Relaxed structures from a DFT study of Ir(cyclo[C(CHCH3)CHCHCHCH]) adsorbed on Si-terminated IrSi(011) (axes b < a < c)

They can include metastable forms and reference structures, such as a clean host or a free molecule. Learned potentials proposed many of the starting structures, and made any amorphous part.

A slab (C7H8Ir49Si48), relaxed in rev-vdW-DF2 with the first 48 atoms held:
112
Lattice="13.176 0 0 -5.5698 11.9409 0 0 0 25" pbc="T T F"
Si 6.923 2.416 6
Si -0.296 2.818 6
Si 2.237 5.401 6
Si 8.194 5.803 6
Si -2.449 8.386 6
Si 3.507 8.788 6
Si 6.04 11.371 6
Si -1.179 11.774 6
Ir 0.398 0.6 6.788
Ir 4.62 2.107 6.788
Ir 8.888 3.585 6.788
Ir -0.066 5.092 6.788
Ir 4.201 6.571 6.788
Ir 8.423 8.078 6.788
Ir -0.485 9.556 6.788
Ir 3.737 11.063 6.788
Ir 6.696 0.194 7.05
Ir 10.963 1.672 7.05
Ir 2.009 3.179 7.05
Ir 6.277 4.657 7.05
Ir -2.677 6.164 7.05
Ir 1.59 7.643 7.05
Ir 5.812 9.15 7.05
Ir -3.096 10.628 7.05
Si 2.703 0.961 7.837
Si 8.66 1.364 7.837
Si 11.193 3.947 7.837
Si 3.973 4.349 7.837
Si 6.506 6.932 7.837
Si -0.713 7.334 7.837
Si 1.82 9.917 7.837
Si 7.777 10.319 7.837
Si 12.434 0.724 8.916
Si 5.215 1.126 8.916
Si 7.747 3.709 8.916
Si 0.528 4.111 8.916
Si 3.061 6.694 8.916
Si 9.018 7.096 8.916
Si -1.625 9.68 8.916
Si 4.331 10.082 8.916
Ir 10.131 0.415 9.704
Ir 1.222 1.894 9.704
Ir 5.444 3.401 9.704
Ir 9.712 4.879 9.704
Ir 0.758 6.386 9.704
Ir 5.025 7.864 9.704
Ir -3.929 9.371 9.704
Ir 0.339 10.849 9.704
Ir 3.327 0.03 9.948
Ir 7.507 1.485 9.913
Ir -1.374 2.978 9.898
Ir 2.839 4.493 9.914
Ir 7.117 5.975 9.943
Ir -1.848 7.471 9.92
Ir 2.428 8.949 9.912
Ir 6.637 10.463 9.916
Si 9.503 2.643 10.72
Si -1.172 5.251 10.744
Si 7.31 8.258 10.743
Si 0.141 8.615 10.741
Si -4.556 11.614 10.729
Si 3.494 2.303 10.759
Si 4.82 5.64 10.751
Si 2.629 11.228 10.765
Si 6.141 2.45 11.788
Si 0.112 2.126 11.881
Si 8.615 5.108 11.872
Si 1.453 5.46 11.884
Si 3.916 8.111 11.89
Si -3.226 8.446 11.883
Si -0.746 11.043 11.861
Si 5.215 11.454 11.927
Ir 10.966 1.84 12.528
Ir 2.177 3.237 12.628
Ir 6.31 4.764 12.57
Ir -2.526 6.231 12.598
Ir 1.612 7.807 12.585
Ir 5.96 9.225 12.599
Ir -3.083 10.787 12.56
Ir 6.839 0.274 12.67
Ir 4.231 1.252 12.766
Ir 8.379 2.849 12.803
Ir -0.484 4.311 12.799
Ir 3.688 5.851 12.806
Ir 8.002 7.296 12.782
Ir -0.992 8.836 12.804
Ir 3.315 10.302 12.801
Ir 7.481 11.823 12.784
Si 1.866 1.025 13.43
Si 10.356 4 13.424
Si -0.265 6.591 13.417
Si 5.679 6.986 13.41
Si 8.22 9.584 13.4
Si 4.316 3.674 13.533
Si 0.991 9.99 13.453
Si 9.111 0.65 13.677
Ir 6.133 2.468 14.406
C 8.937 0.746 15.628
C 7.695 1.525 15.928
H 10.427 2.32 15.943
H 3.203 11.643 15.946
H 8.389 3.672 15.977
H 0.522 11.889 16.033
H 11.056 0.679 16.102
C 6.362 0.998 16.105
C 7.577 2.957 16.072
C 10.183 1.313 16.314
C 6.226 3.291 16.434
C 5.467 2.067 16.458
H 4.418 1.959 16.721
H 5.862 4.285 16.68
H 10.049 1.371 17.407

A slab (C7H8Ir49Si48), relaxed in rev-vdW-DF2 with the first 48 atoms held:
112
Lattice="13.176 0 0 -5.5698 11.9409 0 0 0 25" pbc="T T F"
Si 6.923 2.416 6
Si -0.296 2.818 6
Si 2.237 5.401 6
Si 8.194 5.803 6
Si -2.449 8.386 6
Si 3.507 8.788 6
Si 6.04 11.371 6
Si -1.179 11.774 6
Ir 0.398 0.6 6.788
Ir 4.62 2.107 6.788
Ir 8.888 3.585 6.788
Ir -0.066 5.092 6.788
Ir 4.201 6.571 6.788
Ir 8.423 8.078 6.788
Ir -0.485 9.556 6.788
Ir 3.737 11.063 6.788
Ir 6.696 0.194 7.05
Ir 10.963 1.672 7.05
Ir 2.009 3.179 7.05
Ir 6.277 4.657 7.05
Ir -2.677 6.164 7.05
Ir 1.59 7.643 7.05
Ir 5.812 9.15 7.05
Ir -3.096 10.628 7.05
Si 2.703 0.961 7.837
Si 8.66 1.364 7.837
Si 11.193 3.947 7.837
Si 3.973 4.349 7.837
Si 6.506 6.932 7.837
Si -0.713 7.334 7.837
Si 1.82 9.917 7.837
Si 7.777 10.319 7.837
Si 12.434 0.724 8.916
Si 5.215 1.126 8.916
Si 7.747 3.709 8.916
Si 0.528 4.111 8.916
Si 3.061 6.694 8.916
Si 9.018 7.096 8.916
Si -1.625 9.68 8.916
Si 4.331 10.082 8.916
Ir 10.131 0.415 9.704
Ir 1.222 1.894 9.704
Ir 5.444 3.401 9.704
Ir 9.712 4.879 9.704
Ir 0.758 6.386 9.704
Ir 5.025 7.864 9.704
Ir -3.929 9.371 9.704
Ir 0.339 10.849 9.704
Ir 7.52 1.511 9.909
Ir -1.37 3.002 9.94
Ir 2.825 4.488 9.863
Ir 7.107 5.957 9.918
Ir -1.843 7.487 9.918
Ir 2.424 8.946 9.947
Ir 6.646 10.461 9.92
Ir -2.266 11.91 9.905
Si 3.54 2.256 10.666
Si 9.49 2.66 10.732
Si -1.202 5.296 10.737
Si 7.317 8.24 10.748
Si 2.624 11.241 10.727
Si 4.814 5.619 10.76
Si 0.152 8.598 10.791
Si -4.549 11.589 10.773
Si 1.45 5.484 11.75
Si 0.092 2.037 11.859
Si 6.073 2.516 11.942
Si 8.567 5.121 11.896
Si 3.923 8.093 11.879
Si -3.228 8.463 11.893
Si -0.791 11.054 11.889
Si 5.264 11.43 11.889
Ir 2.106 3.231 12.371
Ir 6.815 0.267 12.556
Ir 10.947 1.824 12.565
Ir 6.248 4.807 12.627
Ir -2.507 6.227 12.619
Ir 5.967 9.227 12.603
Ir -3.09 10.805 12.609
Ir 4.146 1.325 12.715
Ir -0.491 4.214 12.698
Ir 1.637 7.749 12.688
Ir 8.341 2.872 12.787
Ir 3.691 5.849 12.842
Ir 8.009 7.31 12.805
Ir -0.994 8.809 12.836
Ir 3.3 10.284 12.767
Ir 7.498 11.837 12.837
Si 9.075 0.624 13.392
Si 10.345 4.014 13.409
Si 5.672 7.003 13.431
Si 8.229 9.587 13.445
Si 0.985 9.978 13.423
Si 1.882 1.103 13.615
Si 4.237 3.573 13.661
Si -0.405 6.632 13.704
Ir 1.408 5.269 14.239
C 3.54 3.707 15.544
H 4.138 0.888 15.623
C 2.04 1.531 15.565
C 2.239 2.972 15.703
C 3.108 5.152 15.778
H 3.827 5.961 15.881
H -2.597 11.536 15.932
H 1.067 1.243 15.997
C 3.18 0.659 16.117
C 1.214 3.895 16.061
H 4.317 3.353 16.249
H 0.205 3.589 16.338
C 1.794 5.201 16.331
H 1.361 5.987 16.946
H 3.3 0.814 17.202

A slab (C7H8Ir49Si48), relaxed in rev-vdW-DF2 with the first 48 atoms held:
112
Lattice="13.176 0 0 -5.5698 11.9409 0 0 0 25" pbc="T T F"
Si 6.923 2.416 6
Si -0.296 2.818 6
Si 2.237 5.401 6
Si 8.194 5.803 6
Si -2.449 8.386 6
Si 3.507 8.788 6
Si 6.04 11.371 6
Si -1.179 11.774 6
Ir 0.398 0.6 6.788
Ir 4.62 2.107 6.788
Ir 8.888 3.585 6.788
Ir -0.066 5.092 6.788
Ir 4.201 6.571 6.788
Ir 8.423 8.078 6.788
Ir -0.485 9.556 6.788
Ir 3.737 11.063 6.788
Ir 6.696 0.194 7.05
Ir 10.963 1.672 7.05
Ir 2.009 3.179 7.05
Ir 6.277 4.657 7.05
Ir -2.677 6.164 7.05
Ir 1.59 7.643 7.05
Ir 5.812 9.15 7.05
Ir -3.096 10.628 7.05
Si 2.703 0.961 7.837
Si 8.66 1.364 7.837
Si 11.193 3.947 7.837
Si 3.973 4.349 7.837
Si 6.506 6.932 7.837
Si -0.713 7.334 7.837
Si 1.82 9.917 7.837
Si 7.777 10.319 7.837
Si 12.434 0.724 8.916
Si 5.215 1.126 8.916
Si 7.747 3.709 8.916
Si 0.528 4.111 8.916
Si 3.061 6.694 8.916
Si 9.018 7.096 8.916
Si -1.625 9.68 8.916
Si 4.331 10.082 8.916
Ir 10.131 0.415 9.704
Ir 1.222 1.894 9.704
Ir 5.444 3.401 9.704
Ir 9.712 4.879 9.704
Ir 0.758 6.386 9.704
Ir 5.025 7.864 9.704
Ir -3.929 9.371 9.704
Ir 0.339 10.849 9.704
Ir -1.377 2.972 9.91
Ir 2.838 4.479 9.91
Ir 7.11 5.966 9.921
Ir 2.445 8.959 9.912
Ir 6.626 10.445 9.915
Ir -2.255 11.927 9.867
Ir 7.527 1.505 9.958
Ir -1.832 7.491 9.951
Si 9.516 2.655 10.739
Si -1.168 5.252 10.73
Si 4.811 5.642 10.746
Si 0.191 8.617 10.694
Si -4.579 11.617 10.682
Si 3.526 2.244 10.771
Si 7.282 8.245 10.785
Si 2.621 11.231 10.778
Si -0.775 11.113 11.785
Si 0.09 2.123 11.876
Si 6.108 2.485 11.895
Si 8.567 5.121 11.886
Si 1.452 5.472 11.879
Si 3.932 8.127 11.908
Si -3.344 8.416 11.863
Si 5.239 11.421 11.9
Ir -3.066 10.751 12.41
Ir 10.966 1.819 12.575
Ir 2.17 3.246 12.565
Ir 6.269 4.82 12.597
Ir -2.546 6.211 12.577
Ir 1.581 7.821 12.595
Ir -1.106 8.786 12.633
Ir 6.765 0.263 12.678
Ir 5.989 9.244 12.671
Ir 8.357 2.857 12.779
Ir -0.488 4.31 12.781
Ir 3.677 5.869 12.804
Ir 7.993 7.311 12.832
Ir 3.284 10.297 12.835
Ir 7.501 11.776 12.761
Ir 4.169 1.31 12.95
Si 9.07 0.633 13.434
Si 1.828 1.022 13.35
Si 4.389 3.626 13.448
Si 10.338 4.016 13.404
Si -0.291 6.604 13.398
Si 5.654 7.03 13.453
Si 0.982 9.935 13.5
Si 8.307 9.618 13.67
Ir -1.069 10.831 14.402
C -4.298 9.76 15.566
H -1.708 8.32 15.846
C -2.893 10.232 15.803
H 9.138 7.605 15.878
H 8.204 10.557 15.932
H 2.496 0.528 16.047
C -1.729 9.399 15.984
C -2.441 11.584 16.071
H 7.512 8.205 16.234
C 8.581 8.45 16.314
C -0.627 10.201 16.447
C -1.068 11.57 16.488
H 5.081 0.488 16.816
H 0.346 9.826 16.756
H 8.838 8.524 17.384
